Relaxed structures: Pnma CaZrO3(001) on I-42d CuInSe2(110)

2 cells of CaZrO3(001) on 2 of CuInSe2(110), with [010] along [1-10]; the film is strained by +2.3% and +0.7% in the plane and −1.0% along its normal. The learned potential PET-MAD placed the film on the substrate, for up to three pairs of terminations. DFT then relaxed up to 6 Å on each side of the interface, with the rest of the substrate held and the rest of the film rigid, and the same atoms of each slab alone.

The strained slab of Pnma CaZrO3(001) alone (28 Ca, 84 O and 28 Zr atoms), relaxed in r2SCAN+rVV10:
140
Lattice="4.7131 6.689 0 -9.4933 6.689 0 0 0 32" pbc="T T F"
O -0.308 2.62 6.926
O 1.957 5.832 6.924
O -5.055 5.965 6.926
O -2.79 9.176 6.924
O 0.244 9.64 7.191
O -4.503 12.984 7.191
Ca 2.217 8.249 7.457
Ca -2.529 11.594 7.457
Ca -0.083 4.869 7.654
Ca -4.83 8.213 7.654
Zr 1.033 1.499 7.761
Zr -3.714 4.843 7.761
Zr 3.463 4.947 7.76
O -2.071 6.266 7.793
Zr -1.283 8.291 7.76
O -6.818 9.61 7.793
O -2.273 3.462 8.82
O -7.02 6.806 8.82
O 0.502 7.396 8.818
O -4.245 10.74 8.818
O 0.237 1.697 9.551
O -4.51 5.042 9.551
O 3.008 5.629 9.551
O -1.738 8.974 9.551
O 0.325 4.577 9.882
O -4.422 7.922 9.882
Ca 0.353 9.563 10.422
Ca -4.393 12.908 10.422
Zr -1.11 3.087 10.46
Zr -5.857 6.432 10.46
Zr 1.247 6.431 10.462
Zr -3.5 9.776 10.462
Ca 2.201 3.257 10.606
Ca -2.545 6.601 10.606
O 2.262 8.217 11.029
O -2.484 11.562 11.029
O -2.202 4.457 11.583
O -0.412 6.999 11.582
O -6.949 7.802 11.583
O -5.158 10.343 11.582
O 0.13 2.775 12.163
O 1.957 5.362 12.161
O -4.616 6.12 12.163
O -2.79 8.706 12.161
O -0.121 9.899 12.672
O -4.867 13.243 12.672
Zr -3.456 4.741 13.242
Ca -0.152 4.911 13.159
Zr -8.203 8.085 13.242
Zr -1.1 8.085 13.242
Ca -4.899 8.256 13.159
Zr -5.847 11.43 13.242
Ca 2.699 7.916 13.325
Ca -2.048 11.261 13.325
O -2.082 6.273 13.811
O -6.828 9.618 13.811
O -2.298 3.361 14.321
O -7.045 6.706 14.321
O 0.59 7.459 14.32
O -4.157 10.803 14.32
O 0.075 1.69 14.921
O -4.672 5.034 14.921
O 2.962 5.788 14.921
O -1.784 9.132 14.921
O 0.292 4.6 15.432
O -4.455 7.944 15.432
Ca 0.324 9.588 15.918
Ca -4.423 12.933 15.918
Zr -1.083 3.069 16.001
Zr -5.83 6.413 16.001
Zr 1.273 6.413 16.001
Zr -3.473 9.757 16.001
Ca 2.221 3.239 16.084
Ca -2.526 6.584 16.084
O 2.254 8.225 16.571
O -2.493 11.57 16.571
O -2.242 4.448 17.081
O -0.416 7.037 17.081
O -6.989 7.793 17.081
O -5.163 10.382 17.081
O 0.13 2.775 17.68
O 1.957 5.362 17.678
O -4.616 6.12 17.68
O -2.79 8.706 17.678
O -0.121 9.899 18.189
O -4.867 13.243 18.189
Ca -0.152 4.911 18.675
Ca -4.899 8.256 18.675
Zr -3.456 4.741 18.759
Ca 2.699 7.916 18.842
Zr -8.203 8.085 18.759
Zr -1.1 8.085 18.759
Ca -2.048 11.261 18.842
Zr -5.847 11.43 18.759
O -2.082 6.273 19.328
O -6.828 9.618 19.328
O -2.298 3.361 19.838
O -7.045 6.706 19.838
O 0.59 7.459 19.837
O -4.157 10.803 19.837
O 0.031 1.678 20.41
O -4.715 5.023 20.41
O 2.958 5.831 20.41
O -1.789 9.175 20.41
O 0.29 4.602 20.964
O -4.456 7.946 20.964
Ca 0.347 9.568 21.398
Ca -4.4 12.913 21.398
Zr -1.052 3.046 21.543
Zr -5.798 6.39 21.543
Zr 1.306 6.392 21.541
Zr -3.44 9.737 21.541
Ca 2.198 3.258 21.578
Ca -2.548 6.603 21.578
O 2.225 8.243 22.119
O -2.522 11.588 22.119
O -2.415 4.433 22.441
O -0.459 7.205 22.441
O -7.162 7.777 22.441
O -5.206 10.549 22.441
O 0.103 2.681 23.184
O 2.038 5.421 23.179
O -4.644 6.025 23.184
O -2.709 8.766 23.179
Zr -3.194 4.633 24.238
O 4.616 6.558 24.195
Zr -0.909 7.874 24.236
Zr -7.94 7.978 24.238
O -0.131 9.903 24.195
Zr -5.656 11.219 24.236
Ca 2.634 7.96 24.353
Ca -2.113 11.304 24.353
Ca 0.331 4.577 24.546
Ca -4.415 7.922 24.546
O -2.432 6.521 24.802
O -7.179 9.865 24.802
O -1.854 3.507 25.074
O -6.6 6.852 25.074
O 0.602 6.993 25.07
O -4.145 10.337 25.07
